Relaxed structures from a DFT study of the aqueous cleavage of the Si-Si bond of Si(SiH3)2(OH)-SiH3 (a cluster model of silicon) by H2F3⁻; 3 further explicit waters

They can include metastable forms and fragments. Learned potentials proposed many of the starting structures.

The reactants' complex (3 F, 18 H, 4 O and 4 Si atoms, charge -1, singlet), relaxed in B3LYP-D4 in a continuum of water:
29
pbc="F F F"
O 0.185 0.526 0.93
Si -1.453 0.305 0.663
Si -2.082 -1.918 1.116
Si -2.035 0.773 -1.571
Si -2.636 1.766 2.073
F 4.155 1.39 0.143
F 4.165 -0.747 0.954
F 1.559 0.452 -2.746
O 1.631 -1.647 0.823
O 0.995 -2.046 -1.829
O 1.786 1.824 -0.823
H 0.76 -0.306 0.941
H -1.695 -2.327 2.492
H -1.45 -2.856 0.15
H -3.56 -2.035 0.984
H -3.518 0.863 -1.669
H -1.457 2.068 -2.021
H -1.574 -0.296 -2.496
H -2.36 1.469 3.505
H -2.26 3.181 1.809
H -4.096 1.613 1.83
H 1.667 1.074 -1.886
H 4.17 0.292 0.562
H 1.462 -1.867 -0.126
H 2.574 -1.367 0.866
H 0.033 -2.16 -1.866
H 1.157 -1.154 -2.21
H 1.173 1.436 -0.144
H 2.705 1.695 -0.453

The products' complex (3 F, 18 H, 4 O and 4 Si atoms, charge -1, singlet), relaxed in B3LYP-D4 in a continuum of water:
29
pbc="F F F"
O 0.251 -0.273 -0.216
Si -0.128 -1.728 -0.861
Si 1.353 -3.319 0.042
Si -2.432 -2.202 -0.69
Si -0.98 -0.153 2.848
F 1.968 3.229 1.157
F -0.292 3.565 1.126
F 0.187 -1.661 -2.475
O -1.103 1.874 -0.772
O 2.468 1.39 -0.743
O 0.832 2.471 -2.684
H 0.201 0.739 2.798
H 2.751 -2.823 -0.057
H 1.236 -4.598 -0.706
H 1.025 -3.567 1.469
H -2.784 -2.502 0.721
H -3.233 -1.037 -1.151
H -2.769 -3.382 -1.529
H -0.575 -1.55 2.564
H -1.574 -0.094 4.209
H -1.997 0.286 1.863
H -0.542 2.147 -1.536
H 0.842 3.403 1.153
H -0.334 0.538 -0.396
H -0.871 2.517 -0.058
H 1.821 0.69 -0.516
H 2.343 2.066 -0.035
H 1.503 2.084 -2.066
H 0.833 1.886 -3.456

An intermediate (3 F, 18 H, 4 O and 4 Si atoms, charge -1, singlet), relaxed in B3LYP-D4 in a continuum of water:
29
pbc="F F F"
O -0.568 -0.498 0.555
Si -0.347 1.382 0.728
Si 0.26 1.192 2.988
Si 1.329 1.508 -0.915
Si -2.572 1.874 0.148
F -0.128 3.197 0.941
F 2.292 -3.085 -0.987
F -2.177 -1.526 2.007
O 0.92 -2.24 -3.191
O -1.288 -1.122 -2.006
O 1.573 -1.962 1.003
H -0.83 -0.75 -0.368
H 1.587 1.832 3.22
H 0.351 -0.201 3.51
H -0.714 1.92 3.851
H 1.751 0.204 -1.496
H 2.554 2.153 -0.358
H 0.886 2.367 -2.052
H -3.392 0.695 -0.253
H -3.28 2.527 1.287
H -2.621 2.843 -0.986
H 1.986 -2.584 -0.131
H -1.484 -1.082 1.376
H 1.458 -2.535 -2.425
H 1.456 -1.556 -3.621
H -0.498 -1.489 -2.476
H -1.523 -0.319 -2.496
H 2.262 -1.354 1.315
H 0.758 -1.391 0.831

An intermediate (3 F, 18 H, 4 O and 4 Si atoms, charge -1, singlet), relaxed in B3LYP-D4 in a continuum of water:
29
pbc="F F F"
O -0.736 -0.12 -0.204
Si -0.097 -1.022 -1.423
Si -0.676 0.038 -3.441
Si -0.65 -3.306 -1.235
Si -1.076 -1.872 2.493
F -0.522 3.099 2.139
F 2.791 1.066 1.181
F 1.541 -0.95 -1.306
O 0.922 0.898 2.676
O 1.99 2.573 -0.958
O -0.572 2.569 -0.166
H -0.781 -0.552 0.729
H -2.152 -0.01 -3.614
H -0.035 -0.658 -4.587
H -0.233 1.456 -3.423
H -0.167 -4.017 -2.449
H -0.017 -3.919 -0.039
H -2.125 -3.46 -1.15
H -1.749 -1.541 3.815
H -2.135 -2.799 1.923
H -0.094 -2.922 2.983
H 1.976 0.98 1.816
H -0.557 2.886 1.081
H 0.331 0.137 2.435
H 0.364 1.706 2.566
H 2.37 2.058 -0.213
H 2.448 3.426 -0.938
H 0.364 2.667 -0.502
H -0.723 1.588 -0.187
